Relaxed structures from a DFT study of these cases:
- the reaction Si* + F* + HCOOH(g) → Si(HCOO)* + HF(g) at a top Si atom (originally bonded to 3 O and 1 F) on amorphous SiO2 with 4.1 F per nm²
- a top Si atom (originally bonded to 3 O and 1 F) carrying 1 HCOO (the surface has 1 F fewer) on amorphous SiO2 with 4.1 F per nm²

They can include metastable forms and reference structures, such as a clean host or a free molecule. Learned potentials proposed many of the starting structures, and made any amorphous part.

A slab (CF5H7O56Si29), relaxed in r2SCAN+rVV10 with the first 43 atoms held:
98
Lattice="12.0481 0 0 -0.1842 12.0409 0 0 0 30" pbc="T T F"
H 6.495 8.504 6
H 1.397 2.37 6.221
H 5.891 4.253 6.189
H 11.44 11.547 6.235
O 0.269 11.591 6.618
O 0.771 2.226 6.933
O 8.161 3.645 7.092
H 10.633 4.226 7.212
Si 6.606 3.958 7.436
Si 6.571 8.685 7.449
Si 0.771 0.764 7.654
O 7.192 10.182 7.744
H 2.94 4.14 7.884
Si 9.444 3.98 8.027
O 5.941 2.668 8.148
O 7.549 7.546 8.092
O 5.076 8.57 8.086
O 2.237 0.405 8.21
O 6.488 5.182 8.481
O 9.145 0.083 8.704
O 11.695 0.874 8.784
O 9.067 5.368 8.81
O 3.884 10.753 8.875
O 9.703 2.679 8.951
Si 7.654 6.183 8.968
Si 7.948 10.878 9.001
Si 3.326 0.06 9.346
Si 10.2 1.178 9.301
Si 2.994 4.342 9.335
Si 4.285 9.267 9.312
Si 5.335 2.545 9.649
O 8.806 9.659 9.647
O 4.435 1.199 9.654
O 2.707 5.875 9.705
O 2.968 8.441 9.835
O 4.384 3.811 9.963
O 1.833 3.47 10.075
O 6.863 11.426 10.101
O 7.36 6.45 10.524
O 5.329 9.28 10.562
Si 2.962 7.071 10.73
O 2.308 11.819 10.685
O 6.532 2.605 10.753
O 10.303 1.105 10.918
Si 9.238 9.623 11.225
O 11.586 3.343 11.379
O 4.44 6.92 11.378
Si 1.152 3.299 11.523
O 8.935 3.236 11.631
O 9.224 8.066 11.609
O 10.679 10.264 11.574
Si 7.018 11.509 11.711
Si 10.339 2.447 11.847
O 1.75 7.089 11.802
Si 7.987 7.059 11.886
Si 5.261 8.245 11.855
Si 7.55 2.476 11.97
O 7.845 0.888 12.119
O 1.637 1.892 12.138
O 8.091 10.369 12.108
Si 2.115 0.347 12.161
O 1.551 4.544 12.48
O 6.698 7.846 12.484
O 5.611 11.349 12.48
O 11.463 6.138 12.726
O 0.69 11.513 12.73
Si 1.038 6.043 12.824
O 8.705 5.995 12.872
O 4.34 8.858 13.023
Si 11.345 10.741 12.987
O 3.43 0.289 13.109
O 10.458 2.079 13.408
O 7.018 2.943 13.421
Si 10.128 6.097 13.656
Si 4.675 11.868 13.713
O 10.249 11.587 13.83
O 11.649 9.417 13.869
O 1.524 6.395 14.319
O 5.676 0.979 14.49
Si 9.961 0.955 14.458
F 10.21 4.794 14.535
O 10.131 7.384 14.63
Si 4.184 9.119 14.604
Si 6.986 1.904 14.679
O 8.376 1.062 14.784
O 4.397 10.701 14.798
O 2.735 8.64 15.101
Si 11.083 8.587 15.132
F 5.286 8.333 15.397
Si 1.746 7.444 15.526
F 10.728 1.185 15.806
F 6.809 2.73 15.993
O 0.303 8.03 15.961
F 10.231 9.503 16.074
O 2.43 6.67 16.787
H 0.757 5.691 17.496
C 1.845 5.787 17.646
O 2.466 5.2 18.468

A slab (CF5H7O56Si29), relaxed in r2SCAN+rVV10 with the first 43 atoms held:
98
Lattice="12.0481 0 0 -0.1842 12.0409 0 0 0 30" pbc="T T F"
H 6.495 8.504 6
H 1.397 2.37 6.221
H 5.891 4.253 6.189
H 11.44 11.547 6.235
O 0.269 11.591 6.618
O 0.771 2.226 6.933
O 8.161 3.645 7.092
H 10.633 4.226 7.212
Si 6.606 3.958 7.436
Si 6.571 8.685 7.449
Si 0.771 0.764 7.654
O 7.192 10.182 7.744
H 2.94 4.14 7.884
Si 9.444 3.98 8.027
O 5.941 2.668 8.148
O 7.549 7.546 8.092
O 5.076 8.57 8.086
O 2.237 0.405 8.21
O 6.488 5.182 8.481
O 9.145 0.083 8.704
O 11.695 0.874 8.784
O 9.067 5.368 8.81
O 3.884 10.753 8.875
O 9.703 2.679 8.951
Si 7.654 6.183 8.968
Si 7.948 10.878 9.001
Si 3.326 0.06 9.346
Si 10.2 1.178 9.301
Si 2.994 4.342 9.335
Si 4.285 9.267 9.312
Si 5.335 2.545 9.649
O 8.806 9.659 9.647
O 4.435 1.199 9.654
O 2.707 5.875 9.705
O 2.968 8.441 9.835
O 4.384 3.811 9.963
O 1.833 3.47 10.075
O 6.863 11.426 10.101
O 7.36 6.45 10.524
O 5.329 9.28 10.562
Si 2.962 7.071 10.73
O 2.308 11.819 10.685
O 6.532 2.605 10.753
O 10.3 1.102 10.918
Si 9.238 9.622 11.226
O 11.581 3.342 11.371
O 4.438 6.922 11.38
Si 1.146 3.301 11.52
O 8.934 3.236 11.633
O 9.224 8.065 11.609
O 10.68 10.259 11.583
Si 7.016 11.509 11.711
Si 10.337 2.446 11.845
O 1.742 7.094 11.792
Si 7.986 7.06 11.886
Si 5.262 8.244 11.856
Si 7.548 2.477 11.971
O 7.841 0.888 12.122
O 1.622 1.892 12.135
O 8.092 10.371 12.108
Si 2.11 0.351 12.158
O 1.541 4.548 12.474
O 6.7 7.851 12.482
O 5.609 11.35 12.481
O 11.441 6.129 12.672
O 0.693 11.509 12.734
Si 1.015 6.046 12.798
O 8.698 6.003 12.883
O 4.353 8.854 13.035
Si 11.349 10.734 12.995
O 3.431 0.311 13.1
O 10.46 2.073 13.405
O 7.019 2.944 13.424
Si 10.136 6.088 13.642
Si 4.668 11.875 13.707
O 10.253 11.581 13.838
O 11.659 9.413 13.88
O 1.447 6.419 14.3
O 5.676 0.978 14.492
Si 9.962 0.952 14.456
F 10.223 4.772 14.502
O 10.18 7.357 14.639
Si 4.197 9.125 14.612
Si 6.986 1.903 14.677
O 8.377 1.061 14.786
O 4.364 10.715 14.791
O 2.759 8.621 15.122
Si 11.109 8.575 15.146
F 5.329 8.416 15.435
Si 1.744 7.433 15.51
O 4.068 5.786 15.614
F 10.726 1.186 15.807
F 6.809 2.719 16
O 0.338 8.06 15.992
F 10.234 9.478 16.081
C 3.446 5.838 16.636
O 2.328 6.577 16.802
H 3.698 5.299 17.557

A slab (CF5H7O56Si29), relaxed in r2SCAN+rVV10 with the first 43 atoms held:
98
Lattice="12.0481 0 0 -0.1842 12.0409 0 0 0 30" pbc="T T F"
H 6.495 8.504 6
H 1.397 2.37 6.221
H 5.891 4.253 6.189
H 11.44 11.547 6.235
O 0.269 11.591 6.618
O 0.771 2.226 6.933
O 8.161 3.645 7.092
H 10.633 4.226 7.212
Si 6.606 3.958 7.436
Si 6.571 8.685 7.449
Si 0.771 0.764 7.654
O 7.192 10.182 7.744
H 2.94 4.14 7.884
Si 9.444 3.98 8.027
O 5.941 2.668 8.148
O 7.549 7.546 8.092
O 5.076 8.57 8.086
O 2.237 0.405 8.21
O 6.488 5.182 8.481
O 9.145 0.083 8.704
O 11.695 0.874 8.784
O 9.067 5.368 8.81
O 3.884 10.753 8.875
O 9.703 2.679 8.951
Si 7.654 6.183 8.968
Si 7.948 10.878 9.001
Si 3.326 0.06 9.346
Si 10.2 1.178 9.301
Si 2.994 4.342 9.335
Si 4.285 9.267 9.312
Si 5.335 2.545 9.649
O 8.806 9.659 9.647
O 4.435 1.199 9.654
O 2.707 5.875 9.705
O 2.968 8.441 9.835
O 4.384 3.811 9.963
O 1.833 3.47 10.075
O 6.863 11.426 10.101
O 7.36 6.45 10.524
O 5.329 9.28 10.562
Si 2.962 7.071 10.73
O 2.308 11.819 10.685
O 6.532 2.605 10.753
O 10.311 1.104 10.915
Si 9.219 9.586 11.228
O 11.584 3.353 11.41
O 4.452 6.925 11.359
Si 1.151 3.283 11.529
O 10.662 10.24 11.538
O 8.945 3.226 11.647
O 9.186 8.029 11.658
Si 7.015 11.498 11.709
Si 10.346 2.433 11.861
O 1.838 7.083 11.861
Si 7.897 7.079 11.91
Si 5.207 8.276 11.861
Si 7.556 2.468 11.968
O 7.84 0.879 12.109
O 1.587 1.847 12.132
O 8.089 10.362 12.109
Si 2.092 0.304 12.17
O 1.561 4.514 12.506
O 6.65 7.945 12.475
O 5.603 11.342 12.471
O 0.708 11.399 12.74
Si 1.359 6.034 13.002
O 8.326 5.996 13.018
O 4.258 8.862 13.027
Si 11.356 10.607 12.971
O 3.415 0.274 13.117
O 11.884 6.503 13.311
O 10.469 1.994 13.405
O 7.059 2.922 13.439
O 11.585 9.185 13.709
Si 4.672 11.867 13.706
O 10.311 11.47 13.87
Si 11.43 7.704 14.325
Si 9.986 0.854 14.443
O 2.232 6.243 14.352
O 5.68 0.98 14.474
Si 8.937 6.069 14.51
Si 4.23 9.125 14.622
O 8.391 0.959 14.748
Si 7.027 1.849 14.669
O 9.903 7.347 14.727
F 9.716 4.728 14.766
O 4.428 10.707 14.805
F 5.418 8.356 15.31
O 2.851 8.63 15.277
F 7.775 6.158 15.552
Si 1.976 7.303 15.56
O 0.394 7.644 15.598
F 10.722 1.11 15.806
F 6.895 2.653 16.005
O 2.456 6.532 16.934
C 2.409 7.155 18.135
O 2.029 8.276 18.292
H 2.762 6.483 18.927
